Relaxed structures from a DFT study of an O vacancy near the interface of amorphous HfO2 on monolayer WSe2

They can include metastable forms and reference structures, such as a clean host or a free molecule. Learned potentials proposed many of the starting structures, and made any amorphous part.

A reaction's end (H9Hf50O103Se32W16, charge +1), relaxed in HSE06+D3(BJ):
210
Lattice="13.1978 0 0 0 11.4296 0 0 0 20.1295" pbc="T T T"
Se 2.029 0.628 1.628
Se 8.674 0.63 1.557
Se 11.969 0.634 1.598
Se 5.33 0.657 1.597
Se 0.408 3.483 1.604
Se 3.672 3.466 1.634
Se 6.993 3.484 1.56
Se 10.339 3.482 1.567
Se 2.045 6.347 1.631
Se 5.312 6.345 1.588
Se 11.975 6.338 1.591
Se 8.66 6.367 1.561
Se 0.406 9.204 1.607
Se 3.669 9.231 1.627
Se 7.016 9.227 1.583
Se 10.328 9.214 1.583
W 8.67 2.539 3.2
W 7.002 5.4 3.198
W 10.311 5.391 3.214
W 11.955 8.243 3.246
W 5.345 8.266 3.223
W 8.667 8.269 3.219
W 7.013 11.136 3.22
W 10.31 11.115 3.235
W 2.033 2.526 3.286
W 5.356 2.548 3.25
W 11.951 2.535 3.253
W 0.389 5.383 3.262
W 3.697 5.385 3.26
W 2.048 8.261 3.273
W 0.393 11.101 3.277
W 3.695 11.118 3.266
Se 7.045 3.5 4.848
Se 8.65 6.348 4.848
Se 2.045 0.617 4.934
Se 5.376 0.647 4.897
Se 11.935 0.635 4.913
Se 8.658 0.652 4.875
Se 0.377 3.493 4.922
Se 3.696 3.484 4.916
Se 10.287 3.498 4.876
Se 2.035 6.342 4.896
Se 11.93 6.34 4.903
Se 5.376 6.354 4.868
Se 0.388 9.192 4.923
Se 3.718 9.205 4.915
Se 7.006 9.223 4.863
Se 10.302 9.21 4.892
H 2.979 6.273 6.947
H 8.36 7.443 7.138
H 0.375 0.372 7.531
O 5.642 3.401 7.456
O 3.617 6.38 7.672
O 0.145 10.886 7.738
O 0.989 2.132 7.752
O 11.067 2.494 7.809
H 7.421 5.508 7.873
O 8.284 7.998 7.923
Hf 6.214 1.569 8.001
O 4.121 1.089 8.311
O 8.192 1.256 8.345
O 2.764 9.518 8.305
O 6.694 5.884 8.375
Hf 4.812 4.802 8.473
O 13.124 5.094 8.533
Hf 12.734 3.211 8.61
O 1.103 7.672 8.677
O 6.134 11.059 8.708
O 10.584 6.428 8.922
O 11.907 8.647 8.88
Hf 2.438 1.969 9.036
O 3.051 3.975 9.066
Hf 0.655 9.66 9.116
Hf 3.099 7.688 9.21
O 5.016 8.763 9.219
Hf 4.137 10.663 9.248
Hf 9.98 1.981 9.3
Hf 9.931 8.29 9.271
O 8.718 3.71 9.514
Hf 12.603 6.753 9.476
Hf 6.717 7.69 9.453
O 9.873 11.184 9.747
O 2.156 0.124 9.892
O 8.09 9.235 9.921
Hf 7.794 11.287 9.889
O 4.891 6.413 9.951
O 5.451 3.818 10.18
O 11.747 1.323 10.303
O 0.866 2.899 10.251
O 11.307 3.656 10.268
H 4.751 3.18 10.451
Hf 9.863 5.164 10.531
O 8.683 6.979 10.614
O 2.303 6.315 10.704
O 2.222 9.132 10.717
Hf 7.308 3.139 10.915
O 13.009 10.516 10.927
O 3.399 2.351 11.044
O 8.469 1.409 11.143
Hf 2.337 4.301 11.069
O 0.012 7.825 11.171
O 10.469 8.935 11.196
O 11.456 6.13 11.299
O 4.435 10.853 11.292
Hf 11.114 11.095 11.372
O 6.418 7.9 11.549
O 7.083 10.534 11.727
Hf 12.584 2.637 11.793
Hf 1.615 10.974 11.835
O 8.964 4.159 12.045
Hf 5.161 6.155 11.976
Hf 8.446 8.739 12.07
O 6.604 4.795 12.196
Hf 1.758 7.743 12.181
O 0.828 4.367 12.333
Hf 4.436 1.297 12.406
O 6.321 2.058 12.413
O 3.826 4.711 12.377
O 3.887 7.891 12.437
O 0.748 1.286 12.643
Hf 5.327 9.442 12.609
O 11.244 1.25 12.744
Hf 11.691 7.635 12.655
O 9.39 10.646 12.892
O 2.944 0.214 13.246
Hf 7.683 0.539 13.16
O 1.373 9.493 13.206
O 11.816 3.697 13.35
O 9.732 8.006 13.484
O 0.422 7.132 13.633
O 5.616 11.355 13.636
O 7.143 8.932 13.703
O 11.904 9.497 13.662
Hf 7.842 4.237 13.784
O 8.554 2.242 13.856
O 3.654 2.502 13.94
O 7.97 6.214 14.114
O 11.435 6.178 14.109
O 5.209 6.307 14.094
Hf 0.031 5.075 14.155
Hf 10.526 2.428 14.259
Hf 1.869 1.534 14.453
Hf 4.196 4.371 14.477
O 2.644 5.688 14.554
O 4.809 9.032 14.63
O 0.741 3.165 14.834
Hf 10.244 10.039 14.807
O 6.196 3.863 14.922
O 9.584 4.274 15.079
Hf 9.742 6.47 15.149
Hf 6.647 7.548 15.106
Hf 0.336 9.374 15.077
O 7.741 11.308 15.108
O 10.252 0.663 15.29
Hf 3.506 7.335 15.304
O 1.258 11.24 15.429
Hf 5.657 10.736 15.574
O 2.078 8.627 15.821
O 10.222 8.331 15.927
O 11.96 10.328 16.006
O 11.507 2.621 16.097
O 13.14 5.197 16.162
O 7.984 6.9 16.434
O 5.204 7.137 16.428
O 2.32 2.077 16.462
O 4.22 4.008 16.509
O 6.112 1.139 16.611
O 6.68 9.348 16.609
O 8.145 2.865 16.845
O 12.923 8.016 16.841
O 4.054 11.088 16.815
Hf 8.33 0.778 16.924
Hf 0.246 3.229 16.904
Hf 6.215 3.398 16.971
Hf 11.419 0.577 17.128
O 10.185 5.811 17.083
O 2.967 6.6 17.098
O 9.643 10.595 17.113
Hf 10.096 3.723 17.269
Hf 1.975 0.155 17.396
O 0.105 1.198 17.568
Hf 10.789 8.902 17.802
O 6.474 5.142 17.95
Hf 12.392 6.131 17.923
Hf 1.696 8.025 17.872
O 9.974 1.676 17.975
Hf 3.232 3.117 18.083
O 11.91 4.102 18.166
Hf 4.761 6.475 18.242
Hf 8.185 6.427 18.309
O 1.408 9.973 18.32
Hf 5.121 0.518 18.418
O 1.44 3.774 18.354
O 7.336 0.039 18.514
O 5.266 2.6 18.576
O 8.871 8.379 18.601
Hf 7.075 9.421 18.574
O 11.748 10.542 18.685
O 3.152 1.144 18.777
O 9 4.568 18.93
O 0.805 6.633 18.903
O 11.257 7.393 18.922
O 6.481 7.47 18.921
O 3.631 8.084 18.942
H 12.687 10.419 18.904
O 3.663 4.955 19.147
H 4.122 8.912 19.175
O 5.276 10.107 19.168
H 2.752 5.272 19.278
H 8.482 3.992 19.502
